Relaxed structures from a DFT study of interstitial H in amorphous InGaZnO4 of low density (5.24 g/cm³)

They can include metastable forms and reference structures, such as a clean host or a free molecule. Learned potentials proposed many of the starting structures, and made any amorphous part.

A periodic cell (24 Ga, 1 H, 24 In, 96 O and 24 Zn atoms, charge -1), relaxed in HSE06:
169
Lattice="13.4899 0 0 0 13.4899 0 0 0 13.4899" pbc="T T T"
O 5.953 7.8 0.103
O 11.63 8.271 0.079
O 5.521 0.821 0.473
O 9.072 3.066 0.456
O 10.218 11.268 0.495
In 7.541 1.603 0.575
Zn 8.328 12.155 0.643
O 2.95 2.155 0.754
O 7.275 10.575 0.782
Ga 7.597 7.476 0.928
O 7.902 5.703 1.138
O 0.584 9.164 1.286
In 3.735 0.16 1.422
O 6.317 3.324 1.436
O 2.67 6.545 1.437
O 8.83 0.299 1.466
O 10.731 4.917 1.536
Zn 0.79 6.113 1.528
Zn 10.783 0.522 1.747
O 0.726 4.077 1.695
Ga 12.44 8.49 1.739
Zn 2.435 8.638 1.741
O 3.323 10.414 1.712
Ga 9.817 3.405 2.115
O 11.145 2.257 2.484
Ga 7.436 10.058 2.5
Ga 10.587 11.132 2.462
O 12.851 6.889 2.575
O 7.849 8.218 2.592
In 1.711 2.576 2.731
In 6.964 4.772 2.815
O 5.483 6.286 2.835
O 11.25 9.432 2.754
O 11.524 12.612 2.901
O 2.606 0.719 3.038
Ga 11.454 5.763 2.978
O 4.664 12.656 3.129
O 8.964 10.689 3.246
O 8.504 3.421 3.32
In 3.472 5.792 3.26
O 5.761 9.826 3.266
Ga 4.181 10.875 3.256
O 3.514 7.96 3.484
Ga 5.434 8.011 3.539
O 3.176 3.776 3.605
Zn 9.635 8.607 3.63
O 0.129 1.75 3.757
Ga 12.084 2.678 4.05
O 10.427 6.82 4.172
O 11.994 4.522 4.26
Zn 12.563 0.01 4.359
Ga 3.803 0.329 4.38
O 3.117 10.454 4.666
O 7.354 5.329 4.795
O 11.406 1.429 5.225
O 4.484 1.792 5.242
Zn 8.655 3.71 5.155
Zn 3.023 8.653 5.223
O 3.713 5.554 5.404
O 5.715 7.933 5.366
Ga 3.798 3.517 5.472
Zn 8.805 6.509 5.533
O 8.752 8.68 5.61
O 0.231 12.581 5.732
In 11.68 5.973 5.943
Zn 2.196 11.616 5.911
O 3.431 13.006 5.965
In 5.711 5.886 6.082
O 9.877 4.943 6.166
O 11.301 10.693 6.298
H 0.369 13.333 6.35
O 5.429 3.907 6.532
Ga 7.078 8.536 6.476
O 2.296 3.505 6.574
Zn 10.321 1.348 6.748
O 8.704 2.619 6.719
Zn 1.993 5.601 6.693
O 2.395 7.723 6.677
Ga 10.236 9.274 6.679
O -0.001 5.803 6.796
Zn 13.077 10.963 6.907
Zn 4.451 0.728 7.024
O 7.395 6.769 7.109
O 10.997 7.671 7.082
O 1.429 10.504 7.258
O 6.297 0.731 7.585
In 6.777 2.782 7.59
O 0.533 1.026 7.845
Ga 9.753 4.102 7.831
O 6.498 9.544 7.838
Ga 1.903 2.353 7.943
Ga 1.767 8.85 7.958
Zn 10.643 11.688 8.013
O 10.293 0.011 8.101
O 10.964 2.707 8.315
O 9.648 9.998 8.3
O 3.477 1.579 8.527
Zn 13.348 6.514 8.552
O 8.058 4.306 8.668
O 10.73 5.478 8.669
O 2.137 5.774 8.713
O 0.16 8.427 8.722
Zn 12.805 2.368 8.773
O 5.196 6.711 8.784
O 12.553 11.428 8.883
Zn 10.415 7.403 8.957
Zn 5.124 8.85 9.066
Ga 6.919 0.076 9.158
In 7.179 6.181 9.184
O 0.98 3.192 9.316
Ga 3.51 6.692 9.438
O 3.126 8.606 9.367
In 7.957 9.722 9.446
In 0.446 13.081 9.44
O 5.89 3.051 9.518
O 7.648 11.95 9.576
O 8.62 7.566 9.719
O 8.191 1.288 9.788
In 10.281 1.149 9.856
Ga 4.585 1.868 9.965
In 12.663 9.726 10.093
O 5.418 0.224 10.287
Zn 11.212 4.648 10.269
O 13.015 5.669 10.324
O 12.345 1.129 10.419
In 1.444 4.84 10.488
O 6.345 8.929 10.53
In 7.798 3.207 10.562
O 11.129 8.379 10.657
O 9.993 3.165 10.984
O 7.591 5.347 11.242
O 2.953 6.394 11.202
Ga 8.492 12.21 11.178
O 10.171 12.896 11.224
Zn 2.191 8.379 11.289
Zn 8.952 6.809 11.522
O 0.312 8.57 11.497
O 8.655 10.373 11.512
O 3.844 2.144 11.63
Zn 1.692 12.677 11.738
O 10.61 5.808 11.868
In 12.385 7.046 11.945
O 12.078 10.755 12.045
Ga 12.652 1.363 12.231
O 1.561 3.738 12.232
O 1.681 10.849 12.175
In 5.44 13.029 12.232
O 5.26 10.975 12.254
O 6.807 2.75 12.371
O 0.919 0.864 12.487
Ga 2.248 2.07 12.504
In 6.716 9.501 12.477
O 7.543 13.052 12.498
In 10.266 9.44 12.553
Ga 11.181 12.249 12.643
O 12.332 3.088 12.813
In 10.496 4.068 12.929
O 8.599 8.107 12.967
O 3.154 8.567 12.972
Zn 0.235 9.887 13.012
O 3.387 12.854 13.025
In 6.94 4.724 13.131
O 4.877 4.913 13.093
O 0.002 5.892 13.239
In 4.042 6.744 13.203
In 3.472 10.639 13.169
O 11.771 0.274 13.417
Ga 0.227 4.11 13.444
In 4.799 2.857 13.487

A periodic cell (24 Ga, 24 In, 96 O and 24 Zn atoms), relaxed in r2SCAN:
168
Lattice="13.4899 0 0 0 13.4899 0 0 0 13.4899" pbc="T T T"
In 4.8 2.84 0.048
O 5.975 7.749 0.041
Ga 0.191 4.155 0.057
O 11.686 8.321 0.052
O 10.197 11.246 0.393
O 5.55 0.81 0.492
O 9.205 2.894 0.532
In 7.573 1.593 0.56
Zn 8.301 12.111 0.606
O 7.211 10.557 0.719
O 2.925 2.102 0.784
Ga 7.628 7.46 0.882
O 7.97 5.679 1.058
O 0.602 9.124 1.307
O 6.339 3.348 1.421
O 2.687 6.565 1.41
In 3.813 0.141 1.519
O 8.817 0.222 1.46
O 10.778 4.818 1.594
Zn 0.824 6.162 1.575
Zn 10.742 0.481 1.685
Ga 12.444 8.445 1.747
O 3.348 10.407 1.712
O 0.704 4.107 1.803
Zn 2.432 8.654 1.839
Ga 9.85 3.318 2.206
Ga 7.443 10.044 2.444
Ga 10.582 11.076 2.353
O 7.894 8.207 2.539
O 12.853 6.859 2.619
O 11.052 2.082 2.711
In 1.737 2.548 2.716
O 5.495 6.328 2.726
O 11.218 9.38 2.725
O 11.635 12.522 2.685
In 6.99 4.823 2.791
Ga 11.495 5.68 3.025
O 2.557 0.644 3.076
In 3.494 5.77 3.219
O 5.784 9.81 3.248
O 8.956 10.742 3.15
O 4.692 12.65 3.223
O 8.489 3.464 3.346
Ga 4.205 10.861 3.273
O 3.493 7.964 3.481
Ga 5.414 8.004 3.524
O 3.23 3.727 3.563
Zn 9.634 8.537 3.582
O 0.122 1.605 3.69
Zn 12.954 13.225 3.883
Ga 12.116 2.56 4.152
O 10.431 6.753 4.181
O 12.003 4.415 4.311
Ga 3.74 0.288 4.455
O 3.128 10.46 4.676
O 7.309 5.393 4.803
Zn 8.537 3.789 5.186
O 4.42 1.765 5.295
O 3.744 5.55 5.329
Zn 3.062 8.668 5.254
Ga 3.824 3.532 5.449
O 5.641 7.96 5.365
O 11.551 1.431 5.52
O 8.683 8.692 5.487
O 0.115 12.378 5.529
Zn 8.791 6.525 5.553
Zn 2.048 11.605 5.858
In 11.663 5.957 5.951
O 3.28 13 6.034
O 11.224 10.655 6.136
O 9.843 4.921 6.215
In 5.661 5.936 6.179
Ga 7.039 8.58 6.419
O 5.416 3.918 6.523
O 8.526 2.532 6.599
O 2.327 3.615 6.57
Ga 10.148 9.27 6.565
Zn 1.985 5.619 6.655
O 2.475 7.616 6.654
In 12.69 0.209 6.828
Zn 10.088 1.521 6.76
O 13.475 5.772 6.8
Zn 12.998 10.62 6.794
O 10.895 7.669 7.028
O 1.353 10.275 7.035
Zn 4.336 0.711 7.075
O 7.427 6.842 7.101
O 6.196 0.704 7.586
In 6.71 2.756 7.592
O 0.405 1.513 7.726
O 6.438 9.581 7.79
O 10.792 0.026 7.896
Ga 9.79 4.234 7.929
Ga 1.726 8.717 7.899
Ga 1.927 2.545 7.992
Zn 10.654 11.586 8.022
O 9.541 10.008 8.18
O 10.898 2.76 8.344
O 3.436 1.635 8.558
O 8.06 4.333 8.638
Zn 13.318 6.384 8.591
O 5.169 6.641 8.574
O 10.836 5.554 8.726
O 2.077 5.769 8.71
O 0.152 8.3 8.714
O 12.465 11.202 8.672
Zn 10.447 7.485 8.936
Zn 12.845 2.53 9.037
Zn 5.067 8.878 8.981
Ga 6.874 0.07 9.138
In 7.161 6.237 9.17
Ga 3.517 6.656 9.329
O 3.122 8.579 9.304
In 7.908 9.706 9.397
O 5.882 3.07 9.537
O 1.11 3.217 9.515
O 7.667 11.965 9.509
O 8.231 1.303 9.611
O 8.649 7.592 9.7
In 10.302 1.173 9.821
Ga 4.566 1.892 9.985
In 12.706 9.723 10.041
O 5.416 0.252 10.304
Zn 11.207 4.656 10.346
O 13.022 5.618 10.401
O 12.232 1.376 10.492
In 7.805 3.221 10.535
O 6.293 8.811 10.455
In 1.506 4.91 10.608
O 11.143 8.383 10.646
O 9.94 3.232 11.025
O 3.037 6.396 11.147
Ga 8.486 12.196 11.136
O 10.18 12.876 11.121
O 7.552 5.396 11.194
Zn 2.22 8.331 11.193
O 8.613 10.355 11.439
Zn 8.952 6.817 11.488
O 0.361 8.571 11.467
O 3.853 2.126 11.672
O 10.598 5.846 11.912
In 12.403 7.055 11.943
O 12.109 10.755 11.994
O 5.242 10.965 12.136
O 1.607 10.924 12.239
In 5.438 13.024 12.242
Ga 12.58 1.447 12.255
O 0.893 0.936 12.367
O 6.846 2.765 12.365
O 1.576 3.81 12.377
In 6.697 9.466 12.403
Zn 1.52 12.711 12.384
Ga 2.243 2.136 12.512
In 10.273 9.437 12.484
O 7.556 13.063 12.456
Ga 11.195 12.245 12.562
O 8.606 8.123 12.923
O 3.155 8.58 12.868
O 12.298 3.122 12.955
In 10.434 4.119 12.996
Zn 0.205 9.811 13.017
In 6.867 4.776 13.078
O 4.805 4.885 13.073
In 4.043 6.761 13.19
In 3.491 10.604 13.151
O 3.398 12.815 13.151
O 0.011 5.94 13.296
O 11.784 0.252 13.394
